Relaxed structures: amorphous Ge30Sb24As15Se31

A learned potential made each cell by melting and quenching, and DFT then relaxed it at 0 K.

A cell of the glass, with its volume free (As15Ge29Sb23Se30), relaxed in r2SCAN+rVV10:
97
Lattice="13.876 0 0 0 13.876 0 0 0 13.876" pbc="T T T"
Se 11.995 5.201 0.433
Ge 8.922 7.998 0.358
Se 4.972 4.098 0.494
Ge 3.045 5.513 0.525
Ge 3.691 7.898 0.499
Ge 13.83 7.052 0.593
Se 10.602 12.547 0.934
Se 6.972 6.792 0.95
As 6.339 10.925 1.015
Se 4.298 0.241 1.169
Se 1.943 9.339 1.402
Sb 1.047 13.122 1.625
Ge 5.685 8.646 1.665
Sb 0.846 2.204 1.877
As 11.998 2.114 2.11
As 1.243 5.284 2.156
Ge 12.338 13.52 2.23
Se 8.873 3.703 2.574
Ge 9.957 8.157 2.6
Sb 4.424 2.872 2.721
As 12.354 7.433 2.737
Sb 7.939 13.736 2.713
Se 9.317 10.424 3.238
Ge 7.027 2.357 3.453
Ge 1.81 8.724 3.71
As 13.289 9.342 3.889
As 12.33 5.322 4.038
Ge 2.514 6.345 3.964
Se 5.507 8.82 4.043
Sb 5.027 5.404 4.181
Se 8.909 7.137 4.442
Ge 9.842 4.942 4.459
As 11.894 12.938 4.573
Sb 9.891 0.834 4.698
Ge 7.422 10.081 4.682
Se 6.571 12.398 4.697
Se 2.602 10.486 5.12
As 13.819 0.304 5.374
Se 3.303 1.766 5.59
Sb 7.264 2.468 6.149
Se 1.654 5.755 6.119
Ge 13.195 6.329 6.198
As 12.746 8.795 6.198
Sb 11.731 2.797 6.511
Sb 4.681 3.767 6.524
Sb 10.405 11.236 6.513
As 9.298 4.126 6.731
Sb 8.301 13.272 6.706
Ge 0.869 10.196 6.762
Se 7.077 6.831 7.066
Ge 7.342 9.224 7.094
Ge 0.107 12.577 7.137
Sb 3.886 13.645 7.214
Ge 3.85 8.056 7.439
Se 5.36 10.233 7.919
Ge 11.343 0.938 8.391
As 11.859 12.418 8.399
Sb 12.544 5.014 8.461
Se 1.552 3.265 8.585
Se 2.034 9.252 8.625
Se 9.038 9.984 8.615
Se 10.485 6.644 8.709
As 1.822 12.987 8.802
Se 4.933 1.125 9.123
As 9.068 1.027 9.265
Ge 3.921 3.454 9.279
Ge 6.484 6.322 9.345
Se 4.171 6.719 9.561
Ge 1.194 1.253 9.746
Sb 13.155 9.779 9.812
Se 6.798 4.021 9.888
Sb 6.953 11.465 9.912
Se 12.714 1.411 10.302
Sb 9.338 3.474 10.395
Se 13.631 7.314 10.723
Ge 11.233 7.344 10.887
Se 7.861 7.487 10.87
Sb 9.398 13.063 11.183
Sb 10.847 9.913 11.515
Se 4.676 12.51 11.524
Ge 6.653 9.397 11.663
Sb 3.988 9.126 11.996
Ge 1.793 1.041 12.102
Ge 12.479 3.755 12.158
Sb 0.699 10.527 12.202
Se 2.036 4.963 12.335
Sb 4.455 1.132 12.693
Se 7.719 0.303 12.793
Sb 9.995 5.959 12.831
Ge 11.619 13.615 12.827
Ge 0.282 13.097 12.92
Ge 0.775 3.017 13.127
Sb 8.69 2.711 13.184
As 8.197 10.257 13.401
As 4.218 11.294 13.546
Ge 11.296 2.079 13.562
Se 12.455 9.767 13.574

A cell of the glass, with its volume free (As15Ge31Sb25Se32), relaxed in r2SCAN+rVV10:
103
Lattice="14.174 0 0 0 14.174 0 0 0 14.174" pbc="T T T"
As 8.435 5.174 0.085
Ge 6.778 1.398 0.222
Se 3.981 8.294 0.397
Sb 14.126 6.68 0.465
As 8.772 2.848 0.99
Se 5.453 11.928 1.079
Sb 10.299 10.155 1.186
Se 9.69 12.724 1.183
Se 2.463 1.651 1.325
Ge 11.473 3.095 1.37
Se 12.525 0.93 1.654
As 2.505 5.05 1.83
Ge 4.32 3.362 2.019
Se 8.008 9.219 2.064
Ge 6.305 13.923 2.056
Sb 0.048 8.802 2.398
Sb 2.979 9.189 2.63
Ge 0.987 3.214 2.818
Sb 12.849 5.106 2.911
Se 6.716 5.677 2.959
Se 1.263 12.66 2.965
Ge 8.335 12.935 3.089
Sb 10.415 6.679 3.17
Ge 2.674 0.357 3.369
Sb 7.639 3.267 3.447
Ge 2.912 6.669 3.558
Se 4.999 0.184 3.967
Ge 7.845 10.645 3.962
Se 12.173 11.4 3.954
Se 9.511 0.296 4.521
Ge 9.805 4.48 4.524
Sb 0.373 6.893 4.53
As 5.489 10.296 4.554
Se 11.805 3.144 4.706
Ge 5.107 6.186 4.685
Se 1.778 1.902 4.878
Ge 14.155 12.339 5.005
Sb 11.668 8.16 5.386
Ge 11.082 12.915 5.467
Ge 9.484 9.734 5.611
Ge 5.862 8.259 5.829
Se 2.25 9.215 5.822
Se 12.974 0.015 6.106
Se 4.943 4.434 6.294
Se 3.182 12.995 6.305
Sb 2.322 4.777 6.367
Ge 5.197 11.734 6.56
Se 8.07 8.197 6.791
Sb 7.344 13.408 6.972
Sb 1.279 11.235 7.135
Sb 9.298 4.563 7.205
Se 10.055 11.537 7.173
Sb 11.279 2.524 7.497
Ge 11.106 6.504 7.479
Ge 2.469 7.28 7.529
Se 5.784 1.2 7.57
As 13.406 5.432 7.588
Se 13.155 9.49 7.936
Ge 4.708 8.17 7.992
Sb 1.669 2.62 8.33
Ge 0.191 7.537 8.5
As 4.435 10.521 8.553
Se 9.729 0.815 8.727
As 6.344 6.807 9.309
As 13.791 3.933 9.571
Se 7.53 12.694 9.563
As 3.905 3.189 9.73
Ge 8.349 4.945 9.838
As 3.375 5.549 9.801
Sb 10.79 7.977 9.766
Sb 13.622 0.099 9.933
Ge 6.466 10.526 9.902
Sb 2.657 13.221 9.859
Sb 5.493 0.279 10
Ge 8.012 8.479 10.051
Ge 11.229 1.497 10.595
Se 10.826 5.475 10.686
Se 7.713 2.868 10.9
Ge 1.185 5.327 10.877
As 0.108 7.527 10.943
Sb 2.48 8.762 10.917
As 1.325 11.175 11.119
Sb 12.617 11.748 11.131
Sb 5.092 6.576 11.654
Se 5.299 10.858 11.95
Ge 3.366 2.665 12.081
As 0.19 1.247 12.185
Se 10.862 13.738 12.294
Ge 6.821 4.529 12.417
Sb 2.613 0.107 12.549
Se 8.081 8.14 12.488
Se 7.305 14.085 12.606
Sb 9.234 10.446 12.702
Se 1.859 4.348 12.963
Ge 10.665 5.493 13.109
Se 12.172 3.676 13.291
Ge 6.968 11.809 13.407
Ge 1.858 8.613 13.531
As 5.189 3.162 13.714
Se 11.706 7.572 13.723
Ge 12.868 14.136 13.669
Sb 1.558 11.366 13.783
As 13.098 11.696 13.782

A cell of the glass, with its volume free (As15Ge29Sb23Se30), relaxed in r2SCAN+rVV10:
97
Lattice="13.9528 0 0 0 13.9528 0 0 0 13.9528" pbc="T T T"
As 5.578 5.642 0.046
Ge 5.347 8.095 0.372
Se 0.246 11.979 0.503
Sb 10.225 0.868 0.6
Se 5.966 1.506 0.663
Se 9.288 7.012 0.702
Ge 7.715 8.818 0.826
Sb 7.919 4.883 1.217
Se 12.816 8.577 1.423
Ge 2.76 10.04 1.465
Sb 4.046 4.299 1.739
Ge 7.824 0.412 1.811
Ge 1.81 13.519 1.758
As 0.265 4.816 2.001
Ge 2.359 6.347 2
Se 10.585 3.357 2.21
Se 3.75 11.999 2.283
Se 7.707 12.022 2.257
Se 4.153 8.214 2.495
Ge 0.695 9.47 2.733
Sb 12.613 6.623 3.183
Sb 11.457 10.934 3.163
As 0.301 2.718 3.251
Se 3.649 1.167 3.569
Sb 7.679 8.669 3.563
Se 10.459 13.287 3.842
Se 7.714 1.5 4.018
Ge 11.927 2.686 4.014
Sb 7.677 5.67 4.005
As 1.15 7.377 3.993
As 0.333 13.521 4.094
Ge 5.128 4.76 4.152
Ge 5.482 2.343 4.613
Sb 6.417 12.383 4.689
Se 5.826 9.826 4.867
Sb 13.861 10.944 4.867
Ge 12.19 0.433 5.049
Ge 2.681 5.133 5.026
Ge 9.673 9.877 4.969
Ge 2.122 0.716 5.401
As 1.185 3.009 5.536
Se 11.669 4.249 5.813
As 10.19 7.81 6.198
Sb 8.894 12.142 6.245
Ge 12.448 8.925 6.33
Se 4.494 11.863 6.862
Se 5.249 1.949 6.965
Sb 2.912 8.162 7.11
Ge 3.73 0.085 7.209
As 13.276 3.241 7.278
Se 3.082 5.615 7.338
Ge 12.275 0.889 7.467
Se 7.654 5.043 7.558
Sb 6.491 7.35 7.586
Se 0.329 7.925 7.872
Se 11.846 10.521 8.15
Ge 8.851 8.456 8.153
As 10.074 1.056 8.592
Sb 8.227 10.965 8.805
As 1.27 11.807 8.756
Ge 13.762 13.847 9.203
Se 11.676 6.223 9.293
Ge 13.806 9.847 9.311
Sb 6.653 13.903 9.449
Se 1.297 1.789 9.521
Ge 3.201 0.375 9.628
Se 3.252 8.453 9.647
Ge 7.383 4.035 9.801
Sb 5.353 11.327 9.948
Ge 9.875 12.884 9.973
Se 4.939 4.868 10.128
Ge 9.715 7.293 10.145
Se 1.132 5.314 10.429
Sb 5.608 7.439 10.369
Sb 11.115 2.423 10.582
As 2.737 12.138 10.681
As 5.007 1.518 10.794
Ge 13.2 6.537 11.096
Se 8.193 5.878 11.313
As 12.736 0.272 11.432
As 11.673 12.016 11.419
Se 13.849 8.866 11.49
As 8.161 13.603 11.619
Se 10.534 8.802 11.771
Sb 8.816 2.129 12.321
Ge 4.445 3.911 12.428
Ge 0.99 13.168 12.434
Sb 8.428 10.176 12.531
Ge 1.977 4.848 12.632
Ge 4.742 0.227 12.921
Sb 3.581 9.568 12.885
Sb 5.615 11.644 12.912
Se 12.119 5.65 13.035
Se 2.498 0.991 13.457
Sb 13.658 3.652 13.625
Se 1.844 7.052 13.699
Sb 10.415 11.879 13.774

A cell of the glass, with its volume free (As15Ge31Sb25Se32), relaxed in r2SCAN+rVV10:
103
Lattice="14.3349 0 0 0 14.3349 0 0 0 14.3349" pbc="T T T"
Ge 3.385 2.157 0.432
Se 1.726 7.75 0.401
Ge 3.746 11.183 0.458
Ge 0.016 1.02 0.915
Se 1.22 3.083 1.065
Ge 5.116 13.193 1.108
Se 8.148 7.004 1.167
As 12.319 9.6 1.204
Se 4.377 5.576 1.329
As 8.159 4.554 1.409
Sb 11.346 13.373 1.411
Se 1.466 13.547 1.715
Se 13.02 5.936 1.783
Ge 14.141 8.045 1.846
Ge 13.514 11.704 1.856
Sb 4.575 9.275 2.11
As 3.563 0.443 2.22
As 8.307 11.495 2.193
Se 12.546 1.08 2.493
Ge 6.075 4.624 2.714
As 6.956 13.467 2.75
As 5.335 2.339 3.191
Ge 9.093 8.052 3.24
Ge 11.17 9.518 3.372
As 7.233 9.693 3.43
Ge 10.244 11.932 3.662
Sb 10.271 4.795 3.874
As 0.777 8.695 3.982
Sb 3.537 11.131 4.048
Sb 12.935 5.679 4.396
Sb 2.029 6.254 4.368
As 4.536 7.301 4.425
Se 13.591 11.697 4.631
Ge 5.709 12.633 4.7
Sb 0.573 14.258 4.913
Ge 6.288 5.64 5.002
Sb 7.163 1.889 5.114
Se 10.595 2.558 5.128
Sb 3.721 3.226 5.171
Se 0.532 2.592 5.326
Sb 12.769 8.409 5.292
Sb 8.771 6.622 5.506
Ge 7.297 10.954 5.562
Ge 4.244 9.274 5.825
Sb 12.428 13.57 6.089
As 5.905 0.001 6.5
Sb 9.669 11.873 6.454
As 5.941 3.797 6.615
As 2.286 13.305 6.726
Ge 3.66 1.004 6.755
Sb 1.423 6.716 7.175
Se 2.279 9.348 7.22
Se 6.159 9.633 7.2
Sb 8.763 0.223 7.439
Ge 10.761 3.181 7.395
Sb 0.567 3.688 7.611
Se 12.494 4.724 7.775
Se 10.483 9.02 8.048
Se 8.855 4.381 8.196
Se 3.709 6.133 8.256
Se 13.167 12.659 8.425
Se 11.195 1.129 8.468
Ge 12.386 7.558 8.696
Ge 0.936 13.711 8.733
Se 3.488 2.052 8.929
Ge 1.141 1.76 9.42
Se 14.006 9.471 9.418
Sb 3.636 8.427 9.508
Sb 10.225 10.709 9.953
Se 6.604 12.42 9.988
Ge 8.083 14.315 10.039
Se 6.789 1.984 10.359
Ge 8.708 3.454 10.446
Se 1.998 12.357 10.427
Se 0.703 5.831 10.531
Ge 6.126 6.066 10.466
Se 11.128 6.194 10.583
Se 6.991 8.501 10.591
Ge 1.287 8.124 10.793
Sb 11.128 2.494 11.188
Sb 12.708 10.529 11.421
Ge 9.073 9.091 11.684
Sb 10.102 14.209 11.828
Se 4.213 6.851 11.905
Sb 0.92 2.647 11.995
As 7.958 5.201 12.07
Ge 13.149 5.773 12.101
Ge 6.533 11.959 12.294
Se 4.544 10.577 12.513
Ge 1.397 13.271 12.533
Se 2.945 0.952 12.568
Sb 13.505 0.397 12.768
As 12.812 8.223 12.845
Ge 5.913 8.369 12.948
Sb 10.153 6.951 12.974
Ge 0.806 9.189 13.036
Se 8.344 10.758 13.319
Se 6.179 14.018 13.418
Ge 4.514 4.192 13.645
As 7.054 3.612 13.72
Se 10.927 3.136 13.78
Sb 9.139 1.291 14.208
Ge 1.249 11.515 14.284

A cell of the glass, with its volume free (As15Ge29Sb23Se30), relaxed in r2SCAN+rVV10:
97
Lattice="13.9562 0 0 0 13.9562 0 0 0 13.9562" pbc="T T T"
Se 4.386 12.636 0.027
Ge 10.445 12.159 0.082
Ge 3.59 4.602 0.25
As 0.052 3.681 0.35
As 3.791 8.5 0.394
As 9.616 9.856 0.388
Se 3.969 2.31 0.529
Sb 7.043 10.62 0.482
Se 8.869 4.102 0.646
Ge 1.618 1.738 0.732
Se 7.403 0.788 1.031
Se 1.1 11.284 1.121
Ge 9.716 6.178 1.348
Ge 12.464 8.523 1.278
Ge 6.687 4.947 1.52
Se 7.585 7.253 1.519
Sb 11.43 1.642 1.678
Se 0.576 7.582 2.1
Se 11.421 13.008 2.119
Se 3.725 5.851 2.307
Ge 13.561 4.757 2.678
Se 7.788 11.005 3.019
Sb 1.449 0.656 3.212
Sb 8.314 0.035 3.411
Sb 10.996 9.108 3.411
Ge 1.95 4.741 3.562
Sb 10.836 6.166 3.735
Sb 9.54 2.729 3.75
Sb 13.126 2.248 3.884
As 3.134 2.6 3.945
Se 4.76 8.896 4.404
As 4.568 12.902 4.561
Ge 6.031 10.918 4.687
As 6.138 0.83 4.806
Sb 7.219 4.308 4.776
Sb 8.259 7.049 4.908
Se 12.945 8.546 5.09
Se 12.667 12.47 5.374
Sb 1.962 6.426 5.686
Sb 9.84 11.589 5.897
Se 1.883 10.29 6.105
Sb 11.003 2.318 6.235
As 4.419 5.521 6.267
Ge 5.763 7.716 6.306
Ge 13.475 10.443 6.405
Sb 2.972 2.687 6.565
Se 7.317 10.897 6.703
Se 1.651 0.382 6.771
As 7.451 0.555 6.919
Ge 8.26 2.941 6.895
Se 0.708 4.375 6.89
Ge 3.807 13.164 6.935
Se 11.545 5.931 7.126
Ge 11.233 13.623 7.115
Ge 9.619 7.354 7.192
Ge 10.349 9.734 7.83
As 2.791 11.263 8.092
Sb 5 9.485 8.355
Sb 5.313 0.805 8.505
Se 12.638 10.016 8.596
Ge 4.676 5.337 8.748
Sb 13.437 13.649 8.781
Ge 8.131 6.601 9.011
Se 1.754 7.569 8.975
Sb 7.078 4.082 9.153
Ge 1.176 5.267 9.158
Ge 11.336 5.007 9.288
As 10.948 2.593 9.399
As 13.373 2.178 9.45
Ge 7.255 8.884 9.722
Ge 3.994 7.517 9.783
As 9.033 10.574 9.786
Se 3.006 3.946 9.86
As 5.964 12.645 10.033
Se 13.283 5.456 10.62
Se 9.807 6.196 10.699
Sb 8.226 13.802 10.975
Se 2.763 0.882 11.186
Se 2.599 10.988 11.332
Ge 4.073 12.883 11.588
Sb 7.501 2.51 11.8
Sb 10.457 9.349 11.769
Ge 13.455 1.985 11.993
Sb 10.345 3.155 11.985
Sb 12.138 11.722 12.015
Se 6.886 8.617 12.072
Ge 4.7 7.636 12.23
Se 0.484 8.593 12.196
Se 11.34 0.787 12.435
As 1.084 0.189 12.758
Se 5.439 5.367 12.859
As 1.583 5.096 12.965
Ge 8.149 12.967 13.561
Ge 13.444 10.165 13.691
Ge 2.936 10.734 13.671
Se 11.491 6.826 13.813
Ge 1.602 7.381 13.929

A cell of the glass, with its volume free (As15Ge31Sb25Se32), relaxed in r2SCAN+rVV10:
103
Lattice="14.1571 0 0 0 14.1571 0 0 0 14.1571" pbc="T T T"
Ge 13.12 0.246 0.011
Ge 8.174 8.299 0.108
As 13.918 8.199 0.225
Ge 3.566 12.623 0.187
Se 10.372 7.181 0.272
Se 3.728 8.988 0.375
Se 5.339 3.398 0.643
As 11.013 3.769 0.703
Ge 4.487 5.689 0.807
Ge 1.584 9.72 1.014
Se 3.061 0.651 1.085
As 2.111 4.96 1.082
Se 8.893 10.996 1.098
Ge 11.593 1.496 1.547
As 13.089 4.771 1.495
Sb 5.208 10.933 1.594
Ge 11.071 10.229 1.845
As 9.387 0.506 1.891
Sb 0.732 13.584 1.91
Se 7.821 5.408 1.97
Sb 13.186 7.213 2.577
Ge 9.709 4.214 2.713
Se 6.451 13.351 2.725
As 1.619 6.577 2.943
Se 12.159 12.053 3.032
Se 4.801 6.448 3.152
Ge 7.899 9.867 3.184
Se 1.372 10.095 3.376
Se 8.651 2.187 3.498
Se 2.285 2.676 3.45
As 12.953 1.489 3.584
Ge 13.051 3.869 3.837
Se 10.167 8.939 3.761
Ge 10.257 13.364 3.815
Ge 7.168 6.721 3.909
Ge 3.674 10.739 3.873
Sb 4.75 2.839 4.223
Ge 8.125 12.142 4.308
As 11.084 5.321 4.434
Ge 5.193 0.072 4.604
Se 3.169 12.967 4.704
Sb 1.249 4.659 4.803
Ge 11.191 0.949 5.346
Sb 4.147 8.667 5.642
Ge 11.576 9.626 5.917
Se 7.488 5.052 6.184
Ge 6.874 13.227 6.176
Se 0.23 1.85 6.421
Sb 9.883 4.004 6.45
Sb 6.928 9.036 6.469
Se 10.133 11.575 6.695
Ge 4.04 3.092 6.814
Se 0.58 12.219 6.767
Ge 13.03 14.004 6.8
Sb 8.345 1.172 7.021
Se 10.108 7.882 7.038
Se 3.413 5.38 7.526
As 6.05 11.321 7.542
Se 0.933 8.73 7.694
Ge 2.142 1.795 7.801
Se 13.292 5.394 7.957
Sb 3.542 10.359 7.976
Sb 6.359 3.025 8.132
Ge 10.916 5.907 8.113
Sb 2.439 13.336 8.384
Sb 13.304 10.48 8.572
Sb 6.267 7.382 8.854
Sb 9.818 10.662 9.136
As 11.928 2.234 9.202
Ge 14.097 7.191 9.234
Ge 12.841 14.129 9.257
Ge 9.542 1.619 9.447
Se 5.192 0.914 9.531
Sb 7.438 12.333 9.56
Ge 2.864 4.82 9.765
Se 1.545 2.882 9.908
Ge 11.209 12.687 10.408
Se 12.542 8.361 10.494
Sb 4.56 9.035 10.491
As 0.855 13.835 10.467
Sb 8.28 3.706 10.652
Ge 8.239 7.41 10.707
Sb 10.408 5.841 10.778
Se 1.764 6.71 10.76
Sb 0.51 11.264 11.1
As 9.321 14.014 11.099
Se 4.728 4.522 11.237
Sb 12.013 3.02 11.737
Sb 6.419 10.893 11.842
Ge 5.049 0.994 11.9
Se 8.725 9.452 11.973
Se 4.096 12.909 11.991
Ge 4.911 6.715 12.588
Se 7.338 6.238 12.662
Sb 12.382 12.053 12.731
As 10.382 1.181 12.806
Se 14.145 2.066 12.973
As 8.432 2.674 13.188
Sb 3.437 2.754 13.181
Se 6.993 0.688 13.251
Sb 0.321 5.726 13.409
Ge 11.603 9.163 13.691
As 1.282 11.853 14.067
